Relaxed point defects in Ca2Ag2Zn (Immm)

Each is one defect in a periodic cell, named by the atoms that it adds and removes. Nearby atoms may have rearranged, and its site needn't be the most stable one. Unless it was free, the lattice is the bulk crystal's, which may come from another functional.

One Ca vacancy (Ag24Ca23Zn12), relaxed in r2SCAN:
59
Lattice="0 -5.9496 -9.0615 0 -11.8991 0 -13.1727 -23.7983 0" pbc="T T T"
Ag 0 -13.469 -9.054
Ag 0 -10.329 -9.054
Ag -8.782 -31.291 -9.048
Ag -8.782 -28.205 -9.048
Ag -8.81 -25.348 -9.048
Ag -4.363 -25.348 -9.048
Zn -6.586 -23.798 -9.043
Ag -8.81 -22.248 -9.048
Ag -4.363 -22.248 -9.048
Ag -4.39 -19.392 -9.048
Zn -6.586 -17.849 -9.046
Ag -4.39 -16.306 -9.048
Ca -6.586 -26.755 -7.257
Ca -6.586 -20.841 -7.257
Ca -11.055 -32.599 -7.234
Ca -11.055 -26.897 -7.234
Ca -2.118 -14.998 -7.234
Ca -2.118 -8.8 -7.234
Ca -8.83 -23.798 -6.355
Ca -4.342 -23.798 -6.355
Ca 0 -11.899 -6.362
Ca -8.733 -29.748 -6.313
Ca -4.44 -17.849 -6.313
Ag -10.984 -34.254 -4.554
Zn -8.788 -26.777 -4.597
Ag -10.984 -25.242 -4.554
Zn -8.788 -20.819 -4.597
Zn -4.385 -20.819 -4.597
Zn -4.385 -14.878 -4.597
Ag -2.189 -13.343 -4.554
Ag -2.189 -10.456 -4.554
Ag -10.971 -31.171 -4.491
Ag -10.971 -28.325 -4.491
Ag -6.586 -25.223 -4.539
Ag -6.586 -22.373 -4.539
Ag -6.586 -19.298 -4.513
Ag -6.586 -16.399 -4.513
Ag -2.202 -16.426 -4.491
Ag -2.202 -7.373 -4.491
Zn 0 -8.943 -4.348
Zn 0 -2.956 -4.348
Ca 0 -5.95 -2.818
Ca -8.784 -23.798 -2.737
Ca -8.77 -17.849 -2.709
Ca -4.403 -17.849 -2.709
Ca -4.389 -11.899 -2.737
Ca 0 -11.899 -2.749
Ca -10.99 -32.719 -1.794
Ca -10.99 -26.777 -1.794
Ca -6.586 -20.825 -1.795
Ca -6.586 -14.872 -1.795
Ca -2.183 -14.878 -1.794
Ca -2.183 -8.921 -1.794
Zn -10.947 -23.798 -0.175
Zn -2.226 -11.899 -0.175
Zn -11.002 -29.748 -0.002
Ag 0 -10.427 -0.041
Zn -2.171 -5.95 -0.002
Ag 0 -1.472 -0.041
